Relaxed structures from a DFT study of Cu on Rh's site at the coherent twin boundary on (111) in Rh (Fm-3m)

They can include metastable forms and reference structures, such as a clean host or a free molecule. Learned potentials proposed many of the starting structures, and made any amorphous part.

A guest at one site (CuRh191), relaxed in r2SCAN:
192
Lattice="8.0634 -4.6554 0 0 9.3109 0 0 0 35.1183" pbc="T T T"
Rh 4.032 -2.328 -0.002
Rh 6.725 -2.336 -0.002
Cu 0 0 -0.002
Rh 2.678 0 -0.002
Rh 5.376 0 -0.002
Rh 1.339 2.319 -0.002
Rh 4.032 2.328 -0.002
Rh 6.725 2.336 -0.002
Rh 0 4.655 -0.002
Rh 2.688 4.655 -0.002
Rh 5.386 4.655 -0.002
Rh 1.339 6.992 -0.002
Rh 5.382 -3.107 2.186
Rh 1.341 -0.774 2.19
Rh 4.032 -0.779 2.19
Rh 6.723 -0.774 2.19
Rh 0 1.549 2.19
Rh 2.682 1.548 2.186
Rh 5.373 1.554 2.19
Rh 1.341 3.881 2.19
Rh 4.032 3.876 2.19
Rh 6.722 3.881 2.19
Rh 0 6.214 2.186
Rh 2.691 6.209 2.19
Rh 6.721 -3.88 4.387
Rh 2.686 -1.551 4.386
Rh 5.379 -1.552 4.386
Rh 1.343 0.775 4.387
Rh 4.03 0.773 4.386
Rh 6.718 0.779 4.386
Rh 0 3.102 4.386
Rh 2.685 3.103 4.386
Rh 5.377 3.105 4.386
Rh 1.345 5.434 4.386
Rh 4.034 5.429 4.386
Rh 0 7.76 4.387
Rh 4.028 -2.326 6.567
Rh 6.718 -2.328 6.576
Rh 0 0 6.572
Rh 2.689 0.001 6.576
Rh 5.376 0 6.575
Rh 1.345 2.328 6.576
Rh 4.035 2.33 6.567
Rh 6.72 2.326 6.576
Rh 0 4.651 6.567
Rh 2.688 4.655 6.575
Rh 5.375 4.657 6.576
Rh 1.343 6.982 6.576
Rh 5.376 -3.104 8.775
Rh 1.344 -0.776 8.775
Rh 4.031 -0.776 8.774
Rh 6.72 -0.776 8.774
Rh 0 1.551 8.775
Rh 2.687 1.551 8.775
Rh 5.376 1.552 8.774
Rh 1.344 3.879 8.774
Rh 4.032 3.88 8.774
Rh 6.72 3.88 8.775
Rh 0 6.208 8.775
Rh 2.688 6.207 8.774
Rh 4.032 -2.328 10.975
Rh 6.72 -2.327 10.976
Rh 0 0 10.976
Rh 2.688 0 10.976
Rh 5.376 0 10.974
Rh 1.344 2.328 10.976
Rh 4.032 2.328 10.975
Rh 6.719 2.328 10.976
Rh 0 4.655 10.975
Rh 2.688 4.655 10.974
Rh 5.375 4.655 10.976
Rh 1.344 6.983 10.976
Rh 6.719 -3.879 13.164
Rh 2.688 -1.552 13.163
Rh 5.376 -1.552 13.164
Rh 1.344 0.776 13.164
Rh 4.032 0.776 13.164
Rh 6.719 0.776 13.164
Rh 0 3.104 13.163
Rh 2.688 3.104 13.164
Rh 5.376 3.104 13.163
Rh 1.344 5.431 13.164
Rh 4.032 5.431 13.164
Rh 0 7.759 13.164
Rh 5.376 -3.104 15.361
Rh 1.344 -0.776 15.361
Rh 4.032 -0.776 15.361
Rh 6.72 -0.776 15.361
Rh 0 1.552 15.361
Rh 2.688 1.552 15.361
Rh 5.375 1.552 15.361
Rh 1.344 3.88 15.361
Rh 4.032 3.879 15.361
Rh 6.719 3.879 15.361
Rh 0 6.207 15.361
Rh 2.688 6.207 15.361
Rh 4.032 -2.328 17.557
Rh 6.72 -2.328 17.557
Rh 0 0 17.557
Rh 2.688 0 17.557
Rh 5.376 0 17.557
Rh 1.344 2.328 17.557
Rh 4.032 2.328 17.557
Rh 6.72 2.328 17.557
Rh 0 4.655 17.557
Rh 2.688 4.655 17.557
Rh 5.376 4.655 17.557
Rh 1.344 6.983 17.557
Rh 6.719 -3.879 19.753
Rh 2.688 -1.552 19.753
Rh 5.375 -1.552 19.753
Rh 1.344 0.776 19.753
Rh 4.032 0.776 19.753
Rh 6.72 0.776 19.753
Rh 0 3.103 19.753
Rh 2.688 3.103 19.753
Rh 5.376 3.104 19.753
Rh 1.344 5.431 19.753
Rh 4.032 5.432 19.753
Rh 0 7.759 19.753
Rh 5.376 -3.104 21.951
Rh 1.344 -0.776 21.95
Rh 4.032 -0.776 21.95
Rh 6.719 -0.776 21.95
Rh 0 1.552 21.95
Rh 2.688 1.552 21.951
Rh 5.376 1.552 21.95
Rh 1.344 3.88 21.95
Rh 4.032 3.88 21.95
Rh 6.719 3.879 21.95
Rh 0 6.207 21.951
Rh 2.688 6.207 21.95
Rh 4.032 -2.328 24.139
Rh 6.719 -2.328 24.137
Rh 0 0 24.138
Rh 2.688 0 24.137
Rh 5.376 0 24.14
Rh 1.344 2.328 24.137
Rh 4.032 2.328 24.139
Rh 6.72 2.327 24.137
Rh 0 4.656 24.139
Rh 2.688 4.655 24.14
Rh 5.375 4.656 24.137
Rh 1.344 6.983 24.137
Rh 6.72 -3.88 26.339
Rh 2.687 -1.551 26.339
Rh 5.376 -1.552 26.34
Rh 1.344 0.776 26.339
Rh 4.031 0.776 26.34
Rh 6.72 0.776 26.34
Rh 0 3.103 26.339
Rh 2.688 3.103 26.34
Rh 5.376 3.104 26.339
Rh 1.344 5.432 26.34
Rh 4.032 5.431 26.34
Rh 0 7.76 26.339
Rh 4.035 -2.33 28.546
Rh 6.72 -2.326 28.538
Rh 0 0 28.541
Rh 2.689 -0.001 28.538
Rh 5.376 0 28.539
Rh 1.343 2.329 28.538
Rh 4.028 2.326 28.546
Rh 6.718 2.328 28.538
Rh 0 4.659 28.546
Rh 2.688 4.655 28.539
Rh 5.375 4.654 28.538
Rh 1.345 6.983 28.538
Rh 5.377 -3.105 30.727
Rh 1.343 -0.775 30.727
Rh 4.03 -0.773 30.728
Rh 6.718 -0.779 30.728
Rh 0 1.55 30.727
Rh 2.686 1.551 30.727
Rh 5.379 1.552 30.728
Rh 1.345 3.877 30.728
Rh 4.034 3.882 30.728
Rh 6.721 3.88 30.727
Rh 0 6.209 30.727
Rh 2.685 6.208 30.728
Rh 6.722 -3.881 32.924
Rh 5.373 -1.554 32.924
Rh 2.682 -1.548 32.928
Rh 1.341 0.774 32.924
Rh 4.032 0.779 32.924
Rh 6.723 0.774 32.924
Rh 0 3.097 32.928
Rh 2.691 3.102 32.924
Rh 5.382 3.107 32.928
Rh 1.341 5.43 32.924
Rh 4.032 5.435 32.924
Rh 0 7.762 32.924
